Relaxed crystal structures

Fe7C3 (P63mc), relaxed in r2SCAN:
{"group": "P6_3mc", "cell": {"a": 6.839, "c": 4.508}, "sites": [["Fe", "2b", "1/3", "2/3", 0], ["Fe", "6c", 0.1233, 0.8767, 0.1718], ["Fe", "6c", 0.4552, 0.5448, 0.4983], ["C", "6c", 0.1845, 0.8155, 0.7755]]}

Fe3AlC (Pm-3m), relaxed in PBE:
{"group": "Pm-3m", "cell": {"a": 3.749}, "sites": [["Al", "1a", 0, 0, 0], ["C", "1b", 0.5, 0.5, 0.5], ["Fe", "3c", 0, 0.5, 0.5]]}

Fe6Ga2C (Fm-3m), relaxed in r2SCAN:
{"group": "Fm-3m", "cell": {"a": 7.473}, "sites": [["C", "4a", 0, 0, 0], ["Ga", "8c", 0.25, 0.25, 0.25], ["Fe", "24e", 0.2627, 0, 0]]}

Mn3Fe3Al2C (R3m), relaxed in r2SCAN:
{"group": "R3m", "cell": {"a": 5.356, "c": 12.91}, "sites": [["C", "3a", 0, 0, 0], ["Al", "3a", 0, 0, 0.2454], ["Al", "3a", 0, 0, 0.7464], ["Fe", "9b", 0.1753, 0.8247, 0.0838], ["Mn", "9b", 0.8293, 0.1707, 0.9122]]}

Fe4Co4C (I4/mmm), relaxed in r2SCAN:
{"group": "I4/mmm", "cell": {"a": 5.63, "c": 6.198}, "sites": [["C", "2a", 0, 0, 0], ["Co", "4e", 0, 0, 0.2939], ["Co", "4d", 0, 0.5, 0.25], ["Fe", "8h", 0.245, 0.245, 0]]}

Fe4Co2Ni2C (I4/mmm), relaxed in r2SCAN:
{"group": "I4/mmm", "cell": {"a": 5.628, "c": 6.199}, "sites": [["C", "2a", 0, 0, 0], ["Ni", "4e", 0, 0, 0.2983], ["Co", "4d", 0, 0.5, 0.25], ["Fe", "8h", 0.2406, 0.2406, 0]]}

Fe3Co5C (R3m), relaxed in r2SCAN:
{"group": "R3m", "cell": {"a": 5.173, "c": 12.44}, "sites": [["C", "3a", 0, 0, 0], ["Co", "3a", 0, 0, 0.2602], ["Co", "3a", 0, 0, 0.7574], ["Fe", "9b", 0.1698, 0.8302, 0.0956], ["Co", "9b", 0.8257, 0.1743, 0.9211]]}

Fe4Ni4C (I4/mmm), relaxed in r2SCAN:
{"group": "I4/mmm", "cell": {"a": 5.175, "c": 7.215}, "sites": [["C", "2a", 0, 0, 0], ["Ni", "4e", 0, 0, 0.2598], ["Ni", "4d", 0, 0.5, 0.25], ["Fe", "8h", 0.2587, 0.2587, 0]]}
